Relaxed structures: amorphous SiO2/HfO2 with an oxide layer of 75% Mo and 25% Y

Each slab has the added oxide between SiO2 below and HfO2 above. Learned potentials melted, quenched and relaxed it. DFT then relaxed only its middle, for up to 12 steps.

A slab (Hf24Mo6O117Si24Y2), relaxed in r2SCAN:
173
Lattice="10.5 0 0 0 10.5 0 0 0 31" pbc="T T F"
O 3.287 2.171 5.548
O 3.533 9.895 5.492
O 1.272 0.677 5.581
O 3.229 7.18 5.841
O 9.991 2.781 5.935
Si 2.821 0.724 6.095
O 2.45 4.68 6.059
O 5.011 3.895 6.236
O 9.232 0.253 6.284
Si 0.002 1.269 6.342
O 7.404 2.807 6.391
Si 3.462 3.5 6.455
Si 3.416 8.642 6.523
Si 2.376 6.126 6.753
Si 8.826 3.444 6.863
O 0.836 6.633 6.915
O 8.62 5.064 6.962
Si 6.089 3.212 7.239
O 1.993 8.897 7.318
O 7.237 9.408 7.41
O 4.726 8.61 7.456
Si 8.752 9.887 7.584
O 3.221 0.674 7.701
O 6.768 6.92 7.655
Si 0.744 7.982 7.845
O 9.786 8.64 7.756
O 0.48 1.343 7.902
O 5.498 1.942 8.061
O 3.233 3.182 8.054
Si 7.53 5.58 8.077
Si 6.188 8.374 8.073
O 6.457 4.384 8.29
O 3.021 6.167 8.268
O 9.069 2.975 8.405
Si 3.953 1.817 8.603
O 8.807 0.345 8.903
Si 9.789 1.639 8.962
O 1.111 7.471 9.381
O 8.069 5.689 9.626
Si 2.641 6.938 9.649
O 6.087 8.653 9.658
O 3.481 8.303 9.9
O 3.868 1.597 10.165
O 10.066 1.977 10.531
Si 4.846 8.604 10.707
Si 7.326 4.873 10.839
O 5.713 5.022 10.771
O 3.132 5.928 10.835
O 7.819 3.333 10.959
O 4.69 9.983 11.512
Si 4.269 1.036 11.619
Si 4.59 5.864 11.602
Si 9.02 2.501 11.69
O 5.132 7.397 11.727
O 9.268 7.886 12.026
O 5.609 1.759 12.211
O 7.801 5.57 12.258
O 8.43 1.181 12.478
O 3.048 1.321 12.594
O 9.602 3.454 12.833
O 4.497 5.211 13.043
Mo 8.953 6.676 13.152
O 0.564 1.013 13.271
O 1.59 3.465 13.28
Mo 6.612 1.027 13.62
Si 1.919 1.907 13.579
O 10.472 5.699 13.605
Mo 9.621 0.02 13.947
Si 0.195 4.069 13.89
O 7.755 9.947 13.918
O 10.297 8.991 14.132
O 5.439 0.059 14.476
O 8.046 7.281 14.509
Si 4.612 5.708 14.589
O 6.992 2.276 14.672
O 4.994 7.242 14.742
O 2.341 1.775 15.126
O 2.623 9.615 15.126
O 3.235 5.081 15.209
O 5.841 4.87 15.328
O 0.02 3.681 15.416
Y 6.429 8.675 15.422
O 9.486 0.661 15.546
Mo 2.533 0.309 16.323
O 8.159 4.154 16.578
Si 3.17 4.831 16.813
O 4.093 0.842 17.022
Mo 6.479 4.247 16.96
O 0.984 0.522 17.214
O 4.312 3.737 17.235
O 7.644 9.685 17.152
O 3.637 6.347 17.282
Hf 10.184 3.93 17.442
O 9.803 5.88 17.428
O 1.759 4.527 17.483
O 5.576 8.263 17.457
Hf 9.46 0.005 17.611
O 2.668 8.997 17.614
O 10.137 8.621 17.676
O 6.439 2.61 17.751
O 9.182 2.069 18.06
O 6.463 5.461 18.236
Mo 3.887 7.941 18.206
Si 10.049 7.168 18.356
Hf 4.439 2.126 18.737
Hf 6.66 9.301 19.005
O 6.015 0.623 19.218
O 0.847 6.885 19.315
O 0.391 3.888 19.42
O 8.532 0.02 19.53
O 3.048 0.933 19.464
Hf 7.595 2.062 19.533
O 8.821 7.243 19.473
O 4.546 8.957 19.588
O 3.372 3.744 19.717
O 3.443 6.799 19.678
O 8.306 4.002 19.775
Hf 1.934 5.212 19.912
O 5.768 2.844 20.245
Hf 7.402 5.852 20.241
O 6.452 7.769 20.432
O 0.722 9.603 20.935
Hf 2.339 0.456 21.184
Hf 9.925 3.719 21.215
O 0.584 1.757 21.307
O 5.736 5.507 21.251
Hf 4.539 7.427 21.297
Hf 9.641 0.221 21.377
Hf 4.484 3.848 21.409
Y 10.269 7.454 21.357
O 8.469 2.019 21.504
O 0.713 5.278 21.483
O 3.283 5.572 21.768
O 8.64 5.571 21.782
O 3.302 9.045 21.828
O 3.343 2.107 21.898
O 8.727 9.025 21.896
O 4.559 0.307 23.469
O 9.81 0.297 23.483
O 4.56 3.804 23.47
O 9.812 3.799 23.486
O 4.561 7.306 23.466
O 9.812 7.301 23.486
O 2.032 0.301 23.665
O 7.284 0.311 23.676
O 2.034 3.804 23.668
O 7.286 3.807 23.674
O 2.032 7.304 23.663
O 7.288 7.309 23.675
Hf 3.15 9.054 23.948
Hf 3.151 2.054 23.951
Hf 8.402 2.057 23.97
Hf 3.151 5.556 23.95
Hf 8.403 5.557 23.97
Hf 8.402 9.06 23.969
Hf 0.57 0.3 25.063
Hf 5.811 0.309 25.058
Hf 0.572 3.801 25.065
Hf 5.812 3.808 25.057
Hf 0.57 7.302 25.065
Hf 5.812 7.309 25.055
O 4.521 2.061 25.426
O 9.78 2.051 25.439
O 9.775 5.55 25.443
O 4.52 5.561 25.424
O 4.52 9.059 25.422
O 9.775 9.057 25.442
O 1.722 2.051 25.482
O 6.963 2.061 25.492
O 1.718 5.555 25.482
O 6.96 5.559 25.487
O 1.719 9.049 25.483
O 6.96 9.06 25.488

A slab (Hf24Mo6O117Si24Y2), relaxed in r2SCAN:
173
Lattice="10.5 0 0 0 10.5 0 0 0 30" pbc="T T F"
O 6.418 1.572 5.206
O 6.151 4.342 5.231
O 4.098 6.416 5.207
O 1.29 6.825 5.251
O 8.534 3.008 5.378
O 9.166 7.465 5.351
O 7.341 9.453 5.512
O 0.769 2.7 5.777
Si 6.956 3.012 5.775
O 10.021 4.987 5.84
Si 5.498 5.743 5.839
O 6.619 6.899 5.783
O 4.811 10.078 5.771
Si 2.75 7.057 5.946
Si 6.309 0.128 5.965
Si 10.364 6.546 5.981
Si 7.791 7.989 6.066
O 2.642 0.963 6.236
Si 9.867 3.431 6.186
O 2.774 8.665 6.177
Si 3.431 10.082 6.599
Si 2.055 2.389 6.734
O 3.116 3.634 6.754
O 5.06 5.32 7.345
O 2.64 6.227 7.34
O 6.863 2.955 7.408
O 6.517 0.387 7.55
O 10.346 6.828 7.592
Si 3.524 4.917 7.698
O 8.091 8.083 7.673
O 9.66 3.035 7.761
O 3.594 10.123 8.206
O 1.585 2.335 8.292
Si 6.589 1.735 8.435
Si 9.029 7.041 8.512
O 8.13 5.674 8.686
Si 0.244 2.941 8.945
O 5.131 2.136 9.011
O 3.72 4.423 9.25
O 0.641 4.374 9.532
O 2.13 8.397 9.635
Si 2.747 9.941 9.637
O 7.601 1.561 9.664
O 9.759 7.754 9.771
Si 4.848 3.453 9.924
O 1.36 0.242 10.082
O 10.07 2.263 10.23
O 6.325 4.172 10.163
Si 7.542 5.268 10.174
Si 0.785 7.8 10.417
O 3.79 0.024 10.776
Si 8.727 1.546 10.797
O 8.944 4.878 10.933
Si 0.087 4.965 10.934
O 1.015 6.299 10.899
O 6.927 6.565 10.882
O 9.305 0.058 11.044
O 4.216 2.758 11.254
Si 0.386 10.356 11.365
O 0.627 8.799 11.673
Si 4.202 1.227 11.821
O 6.835 8.993 11.773
O 8.356 2.264 12.205
Si 6.505 7.421 12.175
O 5.78 0.924 12.263
O 0.506 4.246 12.359
O 4.862 7.337 12.389
O 0.74 0.635 12.744
O 9.919 6.645 12.912
Si 6.474 10.058 12.917
O 3.367 1.197 13.19
O 2.153 6.378 13.522
O 7.2 7.091 13.569
O 2.897 8.856 13.572
Y 10.262 2.512 13.675
Si 4.306 8.13 13.697
Mo 0.598 5.771 13.758
O 7.597 0.207 13.857
Hf 7.055 2.174 13.905
O 5.42 9.354 13.93
O 5.504 3.59 14.051
Hf 2.137 0.041 14.248
O 8.485 2.954 14.88
O 0.329 4.231 14.969
O 4.629 7.361 15.098
O 1.003 1.486 15.214
O 0.794 9.225 15.407
O 3.562 4.946 15.462
O 10.467 6.582 15.45
Y 6.9 7.76 15.548
O 5.801 1.638 15.599
Mo 4.891 3.182 15.722
O 3.326 10.484 16.042
O 3.288 2.682 16.355
O 7.857 5.949 16.359
Hf 9.629 4.974 16.539
Mo 3.756 6.271 16.58
O 2.311 7.232 16.551
Mo 0.163 8.124 16.61
O 8.97 8.516 16.611
O 5.926 9.489 16.743
O 5.789 4.108 16.876
Hf 1.366 2.183 17.023
O 5.611 6.7 17.27
Mo 4.509 10.227 17.371
O 0.286 3.71 17.711
O 10.218 1.175 17.833
O 10.398 6.294 17.911
O 8.269 4.266 18.077
O 3.525 5.429 18.173
Mo 6.907 5.593 18.158
O 0.765 8.803 18.176
O 5.132 1.046 18.442
O 3.831 8.966 18.43
O 2.359 1.26 18.528
Hf 9.369 2.727 19.141
O 7.664 6.928 19.052
Hf 0.53 10.485 19.301
O 5.806 4.962 19.356
O 7.643 2.035 19.706
Hf 0.476 5.604 19.752
O 2.023 4.003 20.037
O 7.015 9.736 19.985
O 2.143 6.736 20.146
Hf 6.126 0.937 20.227
O 0.451 1.837 20.201
Hf 3.763 5.104 20.205
Hf 2.481 2.011 20.438
O 9.815 4.115 20.427
Hf 8.352 8.378 20.447
Hf 3.241 8.498 20.4
O 2.024 10.129 20.532
O 9.666 9.838 20.574
O 4.322 3.083 20.754
O 4.557 6.902 20.838
O 9.819 6.91 20.781
O 4.555 10.233 20.889
O 3.191 1.509 22.462
O 8.441 1.509 22.465
O 3.191 5.011 22.462
O 8.441 5.01 22.465
O 3.192 8.509 22.462
O 8.441 8.507 22.464
O 0.468 1.506 22.664
O 5.72 1.508 22.66
O 0.469 5.005 22.663
O 5.72 5.007 22.659
O 0.469 8.506 22.662
O 5.719 8.508 22.659
Hf 4.608 3.259 22.945
Hf 4.607 6.758 22.945
Hf 9.857 6.755 22.95
Hf 4.608 10.259 22.947
Hf 9.858 10.254 22.949
Hf 9.857 3.255 22.95
Hf 1.944 1.505 24.049
Hf 7.194 1.506 24.05
Hf 1.945 5.005 24.049
Hf 7.194 5.007 24.05
Hf 1.946 8.504 24.049
Hf 7.193 8.507 24.049
O 3.24 3.257 24.418
O 8.489 3.259 24.423
O 3.241 6.758 24.421
O 8.49 6.758 24.424
O 3.241 10.257 24.419
O 8.49 10.256 24.422
O 0.799 3.256 24.477
O 6.048 3.259 24.473
O 0.801 6.755 24.474
O 6.049 6.758 24.471
O 0.799 10.254 24.475
O 6.048 10.258 24.471

A slab (Hf24Mo6O117Si24Y2), relaxed in r2SCAN:
173
Lattice="10.5 0 0 0 10.5 0 0 0 31" pbc="T T F"
O 5.259 4.156 5.549
O 2.559 4.74 5.48
O 4.433 6.752 5.494
O 10.474 4.151 5.817
Si 4.066 5.213 5.928
O 2.59 8.597 5.926
O 5.955 1.586 6.034
O 5.133 9.379 5.989
O 7.864 3.404 6.227
O 10.284 9.016 6.205
Si 4.122 8.143 6.333
Si 6.244 3.152 6.414
Si 1.242 4.993 6.431
O 0.971 6.608 6.463
O 7.634 10.082 6.491
Si 6.064 0.06 6.648
Si 1.165 8.214 6.634
Si 9.262 3.897 6.892
Si 8.955 9.348 7.13
O 3.843 5.244 7.527
O 9.126 5.378 7.534
O 8.441 7.936 7.704
O 4.256 7.725 7.931
O 5.896 3.523 7.96
O 1.379 4.453 7.983
O 5.434 0.229 8.148
O 9.848 2.943 8.106
O 1.408 8.662 8.167
O 6.817 6.023 8.307
O 9.446 10.3 8.344
Si 8.358 6.497 8.384
Si 3.867 6.323 8.72
Si 6.134 4.733 9.021
Si 0.545 3.571 9.08
O 2.603 6.727 9.598
Si 1.574 7.97 9.635
Si 5.883 0.073 9.717
Si 8.78 0.199 9.748
O 1.444 2.451 9.742
O 4.849 5.469 9.713
O 7.367 9.907 9.762
O 8.502 1.776 9.999
O 8.521 6.348 9.981
O 0.213 7.272 10.053
O 6.998 4.012 10.178
O 0.001 4.572 10.253
O 6.017 1.529 10.458
O 4.915 9.583 10.555
Si 7.271 2.532 10.739
Si 9.93 6.025 10.672
O 1.902 8.947 10.89
O 9.749 10.257 10.999
Y 1.88 2.205 11.733
Si 4.719 8.837 11.992
O 3.958 2.014 12.079
O 4.588 7.257 12.055
O 10.182 2.219 12.227
O 7.66 2.876 12.303
O 9.841 6.093 12.254
O 7.816 0.139 12.495
Si 1.957 9.268 12.488
O 1.164 0.195 12.708
Mo 9.662 0.241 12.822
O 3.494 9.581 12.773
O 5.931 9.121 13.042
O 1.998 4.135 13.079
Si 9.022 2.838 13.2
Si 4.663 2.277 13.467
O 1.386 8.232 13.591
O 4.883 3.931 13.702
Si 9.113 5.809 13.669
O 7.567 6.127 13.676
O 9.758 9.239 13.724
Si 6.688 10.397 13.657
Y 5.493 6.359 13.777
O 5.853 1.262 13.856
O 9.328 4.196 13.98
O 9.095 1.481 14.175
Mo 2.982 4.098 14.506
O 3.483 2.256 14.643
O 9.984 6.69 14.731
Si 0.252 8.118 14.822
O 3.565 5.702 14.899
O 7.276 9.88 15.058
O 5.786 7.664 15.663
O 1.858 3.742 15.959
O 1.558 7.729 15.987
O 9.987 8.986 16.04
Mo 6.51 9 16.563
O 5.227 9.945 17.07
O 8.096 0.052 17.331
O 2.324 5.585 17.557
Mo 1.94 7.339 17.687
Mo 9.6 9.773 17.705
O 0.28 0.456 17.798
Mo 1.985 3.716 17.838
O 7.312 8.184 18.015
O 3.393 2.716 18.086
O 0.398 3.049 18.147
O 3.389 8.182 18.1
O 0.334 8.02 18.257
O 9.233 9.478 19.629
O 2.062 4.223 19.708
O 1.933 6.839 19.877
O 8.909 1.64 20.038
O 5.51 4.071 19.975
O 8.862 4.115 19.989
O 5.426 6.844 20.011
O 5.414 9.33 19.957
O 5.509 1.6 20.053
O 8.96 6.977 20.144
Hf 7.108 8.053 20.12
O 1.962 9.335 20.103
O 1.936 1.738 20.184
Hf 0.086 2.841 20.287
Hf 3.814 2.81 20.305
Hf 3.745 8.226 20.33
Hf 7.195 2.924 20.433
Hf 0.234 8.149 20.402
Hf 5.502 0.192 21.497
Hf 8.97 0.25 21.507
Hf 1.962 0.254 21.545
Hf 1.985 5.5 21.482
Hf 5.452 5.474 21.501
Hf 8.932 5.5 21.507
O 7.325 9.553 21.525
O 0.274 4.35 21.623
O 3.658 4.317 21.695
O 0.14 9.601 21.813
O 3.743 9.613 21.815
O 7.191 4.323 21.867
O 7.154 6.837 21.925
O 3.657 6.87 21.93
O 0.141 1.626 21.974
O 3.768 1.603 21.965
O 7.222 1.587 22.002
O 0.289 6.837 21.981
O 1.959 0.452 23.645
O 5.457 0.453 23.644
O 8.961 0.453 23.645
O 1.957 5.703 23.643
O 5.459 5.704 23.643
O 8.96 5.703 23.642
O 1.959 2.978 23.837
O 5.459 2.979 23.839
O 8.956 2.979 23.836
O 1.958 8.23 23.835
O 5.459 8.23 23.838
O 8.958 8.229 23.836
Hf 0.207 1.864 24.126
Hf 3.708 1.863 24.127
Hf 7.207 1.864 24.128
Hf 0.207 7.114 24.125
Hf 3.708 7.115 24.125
Hf 7.208 7.115 24.126
Hf 1.959 4.45 25.226
Hf 5.459 4.45 25.226
Hf 8.958 4.45 25.226
Hf 1.959 9.7 25.227
Hf 5.459 9.7 25.228
Hf 8.96 9.7 25.228
O 0.209 0.494 25.602
O 3.708 0.494 25.603
O 7.208 0.492 25.602
O 0.208 3.303 25.649
O 0.207 5.744 25.599
O 3.707 5.744 25.599
O 7.21 5.743 25.599
O 3.708 3.303 25.652
O 7.208 3.302 25.655
O 0.209 8.552 25.651
O 3.707 8.552 25.651
O 7.209 8.552 25.653

A slab (Hf24Mo6O117Si24Y2), relaxed in r2SCAN:
173
Lattice="10.5 0 0 0 10.5 0 0 0 30" pbc="T T F"
O 8.712 0.802 5.099
O 0.924 1.578 5.214
O 3.571 0.845 5.266
O 9.361 3.34 5.341
O 3.072 6.178 5.255
O 2.744 3.464 5.355
O 8.337 8.736 5.541
O 6.132 10.405 5.497
Si 9.87 1.815 5.679
O 0.664 5.128 5.662
O 4.128 8.732 5.725
Si 2.43 1.911 5.783
O 8.807 6.131 5.751
Si 7.721 10.218 5.843
Si 2.249 4.91 5.904
Si 4.583 10.281 6.024
Si 9.651 4.77 6.085
Si 3.612 7.319 6.311
Si 8.448 7.494 6.581
O 4.711 6.505 7.19
O 9.931 1.533 7.283
O 7.008 7.413 7.275
O 2.352 7.602 7.321
O 2.51 1.845 7.41
O 2.392 4.998 7.528
O 7.852 10.403 7.455
O 4.439 0.126 7.627
O 9.295 4.494 7.658
O 9.434 7.773 7.859
O 7.606 2.42 7.951
O 6.715 4.896 8.039
Si 6.062 6.389 8.05
Si 8.604 1.15 8.136
Si 3.667 1.329 8.429
Si 7.96 3.932 8.41
Si 2.115 6.365 8.36
O 4.771 2.489 8.805
O 0.674 6.373 9.047
Si 9.889 7.287 9.323
O 3.175 6.366 9.557
O 5.898 6.832 9.595
O 8.804 0.785 9.667
O 3.049 0.782 9.819
O 8.497 3.774 9.932
O 8.775 6.424 10.128
Si 4.724 3.188 10.317
O 5.776 4.387 10.436
O 10.255 8.465 10.382
O 0.619 0.581 10.716
O 3.309 3.791 10.778
O 0.593 3.686 10.876
Si 5.737 5.929 10.934
Si 2.135 0.847 11.132
Si 9.564 0.8 11.066
Si 2.987 6.515 11.148
Si 9.522 3.661 11.167
O 5.352 2.059 11.375
O 2.569 8.049 11.369
Si 8.491 6.213 11.732
O 9.214 2.191 11.829
Si 1.95 3.887 11.838
O 4.444 6.298 11.791
O 1.922 5.563 11.852
O 2.213 2.173 12.023
O 6.924 6.153 11.976
Si 9.886 8.699 11.96
O 9.058 10.096 12.008
O 9.155 4.824 12.228
O 6.298 10.074 12.252
O 2.649 10.375 12.338
O 9.037 7.477 12.546
Si 2.244 8.837 12.716
Mo 5.984 1.11 12.825
O 0.647 8.842 12.933
O 1.731 3.828 13.58
O 7.494 1.638 13.839
O 4.937 3.893 13.81
O 4.653 0.905 13.896
O 0.132 1.105 13.868
O 2.978 8.38 14.038
Y 2.445 1.65 14.207
Mo 9.216 1.67 14.666
O 9.669 3.265 15.204
O 10.407 6.013 15.387
Mo 4.664 4.079 15.482
Hf 1.149 4.399 15.475
O 2.149 0.192 15.705
O 3.162 5.11 15.758
O 4.174 2.433 15.935
O 9.039 0.586 16.04
Hf 2.782 8.826 15.955
O 1.707 2.653 16.186
O 6.196 4.565 16.259
O 4.298 7.575 16.532
O 9.368 8.337 16.652
O 6.918 9.308 16.671
O 1.559 7.625 16.886
Mo 9.888 6.757 16.977
O 8.359 5.831 17.234
O 3.898 10.144 17.305
Hf 2.84 1.393 17.438
O 1.186 5.073 17.493
Mo 7.95 10.384 17.677
O 7.414 1.547 17.762
Hf 2.971 6.345 17.886
Hf 5.22 8.755 17.909
Hf 6.59 5.199 18.205
O 1.133 0.802 18.421
O 4.458 4.967 18.356
O 4.272 2.11 18.672
O 6.148 7.092 18.669
O 10.207 6.734 18.844
O 9.321 10.068 18.804
O 3.632 7.982 18.926
O 6.504 10.079 18.991
O 9.589 3.56 19.239
O 6.521 3.585 19.386
Hf 0.747 4.656 19.474
Hf 6.191 1.525 19.651
O 2.188 6.145 19.776
O 2.198 3.428 19.91
Mo 0.558 0.07 19.982
Hf 4.115 3.7 20.207
O 7.732 5.674 20.16
O 2.177 10.136 20.433
Hf 9.306 7.179 20.612
O 7.75 1.823 20.748
Hf 8.334 3.699 20.674
Hf 6.166 7.138 20.722
O 7.746 8.275 20.701
O 0.093 1.419 20.949
Y 2.742 7.972 20.898
O 0.111 8.771 20.93
O 4.965 2.07 21.107
O 5.045 5.38 21.1
O 4.91 8.579 21.136
O 10.191 5.318 21.154
O 3.706 0.081 22.78
O 8.958 0.075 22.779
O 3.706 3.568 22.771
O 8.961 3.587 22.771
O 3.712 7.058 22.777
O 8.964 7.086 22.769
O 0.984 0.077 22.985
O 6.23 0.079 22.974
O 0.983 3.58 22.973
O 6.235 3.577 22.959
O 0.991 7.08 22.969
O 6.237 7.074 22.96
Hf 5.114 1.829 23.261
Hf 10.372 1.83 23.263
Hf 5.115 5.324 23.255
Hf 10.371 5.332 23.256
Hf 5.123 8.823 23.258
Hf 10.371 8.827 23.268
Hf 2.456 0.075 24.368
Hf 7.703 0.079 24.359
Hf 2.455 3.576 24.36
Hf 7.7 3.582 24.351
Hf 2.455 7.072 24.362
Hf 7.705 7.077 24.351
O 3.745 1.829 24.737
O 8.991 1.836 24.725
O 3.745 5.315 24.731
O 8.992 5.336 24.722
O 3.747 8.819 24.725
O 8.995 8.828 24.735
O 1.304 1.83 24.793
O 6.553 1.835 24.784
O 1.302 5.33 24.789
O 6.55 5.328 24.78
O 1.306 8.822 24.799
O 6.556 8.825 24.783

A slab (Hf24Mo6O117Si24Y2), relaxed in r2SCAN:
173
Lattice="10.5 0 0 0 10.5 0 0 0 30" pbc="T T F"
O 4.519 5.859 5.002
O 6.736 7.377 5.141
O 4.384 8.617 5.103
O 4.951 3.143 5.336
O 5.227 0.574 5.538
O 8.844 5.83 5.479
Si 5.155 7.275 5.524
O 8.979 3.137 5.678
O 2.621 10.382 5.79
O 0.638 4.596 5.935
Si 4.517 4.554 5.992
Si 4.161 9.939 6.01
Si 8.043 7.101 6.075
O 9.036 8.365 6.137
O 8.569 0.456 6.184
O 1.422 2.11 6.245
Si 9.541 4.578 6.194
Si 5.426 1.963 6.353
Si 8.461 1.982 6.699
O 3.075 4.313 6.686
Si 1.598 0.597 6.826
Si 1.624 3.633 6.8
O 6.899 2.22 6.919
Si 9.264 9.726 6.974
O 0.322 10.137 7.019
O 5.689 4.797 7.099
O 5.017 7.252 7.151
O 7.51 6.721 7.573
O 4.37 9.854 7.649
O 4.508 1.939 7.707
O 9.303 4.631 7.828
Si 6.006 6.187 7.872
O 9.339 2.092 8.081
O 2.257 0.732 8.304
O 1.1 3.578 8.353
O 8.564 9.489 8.441
Si 3.866 0.668 8.491
Si 10.008 3.449 8.713
O 5.664 6.127 9.415
Si 9.023 9.354 9.999
O 4.138 0.775 10.091
O 10.002 0.125 10.295
O 9.8 3.542 10.28
O 3.694 7.795 10.369
O 9.831 7.997 10.431
Si 4.883 6.719 10.682
O 7.706 9.363 10.927
O 1.766 1.548 11.01
O 1.758 9.518 11
Si 0.794 0.285 11.251
O 1.629 4.405 11.31
Si 3.363 1.434 11.382
O 4.135 5.482 11.367
Si 0.035 4.236 11.542
Si 2.607 8.251 11.495
O 3.833 2.957 11.64
O 6.027 7.364 11.609
O 9.835 5.694 11.693
O 1.493 7.105 11.777
Si 10.368 7.221 11.763
Si 3.131 4.373 11.905
Si 6.727 8.75 12.059
O 5.624 9.859 12.348
O 0.213 0.448 12.768
O 3.537 0.637 12.785
O 10.282 3.18 12.753
O 3.386 8.539 12.867
O 9.979 8.07 13.105
O 7.973 1.77 13.17
Si 4.331 9.802 13.34
O 7.484 8.405 13.45
O 3.001 4.731 13.51
Mo 9.576 1.689 13.638
O 0.302 5.539 14.086
Si 8.906 8.655 14.172
O 9.033 10.243 14.637
Mo 1.865 5.591 14.682
O 4.75 9.544 14.847
O 5.553 4.344 15.091
O 2.185 7.21 15.232
O 9.835 2.308 15.264
O 8.886 8.054 15.681
O 2.4 1.838 16.18
O 9.166 4.859 16.216
O 1.917 4.736 16.285
Y 5.258 8.231 16.496
O 8.091 1.248 16.61
Mo 5.579 4.877 16.674
O 4.19 6.176 16.676
O 6.748 6.327 16.694
Mo 8.703 10.102 16.722
O 10.4 9.921 17.019
Hf 8.953 3.129 17.077
Hf 8.925 6.507 17.216
Mo 2.19 3.045 17.31
O 7.184 9.165 17.253
O 6.878 3.725 17.422
O 0.364 6.986 17.449
O 4.053 3.72 17.514
Hf 2.345 6.83 17.508
O 3.399 8.568 17.5
O 0.434 3.05 17.628
O 8.589 5.232 18.829
O 8.761 10.358 18.8
O 2.456 5.103 18.921
O 2.573 2.482 19.077
O 8.644 2.565 19.051
O 8.76 7.746 19.063
O 5.517 7.838 19.068
O 5.354 5.136 19.177
Y 0.226 9.071 19.205
O 2.034 10.343 19.2
O 5.416 10.349 19.186
O 2.09 7.642 19.363
O 5.355 2.734 19.482
Hf 3.689 9.225 19.524
Hf 7.153 9.183 19.462
Hf 7.154 3.917 19.584
Mo 3.857 3.978 19.682
Hf 1.821 1.217 20.724
Hf 9.031 1.364 20.678
O 0.116 5.282 20.703
Hf 8.983 6.42 20.66
Hf 5.494 6.645 20.709
O 0.085 0.079 20.789
Hf 5.51 1.163 20.774
Hf 1.737 6.294 20.815
O 7.286 0.135 20.908
O 3.699 0.253 21.029
O 3.737 5.325 21.001
O 7.189 5.391 20.984
O 0.174 7.777 21.133
O 7.154 7.938 21.14
O 0.232 2.523 21.181
O 7.236 2.652 21.21
O 3.579 2.855 21.174
O 3.877 7.968 21.17
O 1.961 1.503 22.845
O 5.454 1.501 22.847
O 8.948 1.501 22.847
O 1.958 6.759 22.821
O 5.451 6.754 22.825
O 8.949 6.756 22.822
O 1.958 4.03 23.03
O 5.453 4.027 23.041
O 8.954 4.027 23.036
O 1.96 9.286 23.019
O 5.463 9.284 23.022
O 8.958 9.284 23.02
Hf 0.206 2.915 23.328
Hf 3.705 2.912 23.333
Hf 7.203 2.913 23.334
Hf 0.208 8.169 23.299
Hf 3.709 8.167 23.3
Hf 7.208 8.166 23.303
Hf 1.961 0.245 24.423
Hf 5.46 0.245 24.426
Hf 8.958 0.245 24.425
Hf 1.957 5.508 24.41
Hf 5.454 5.508 24.417
Hf 8.955 5.507 24.412
O 0.207 1.541 24.798
O 3.707 1.539 24.807
O 7.203 1.541 24.808
O 0.207 4.36 24.846
O 0.205 6.799 24.771
O 3.703 6.799 24.778
O 7.203 6.8 24.779
O 0.21 9.597 24.837
O 3.711 9.595 24.837
O 7.212 9.596 24.842
O 3.702 4.357 24.853
O 7.205 4.36 24.851
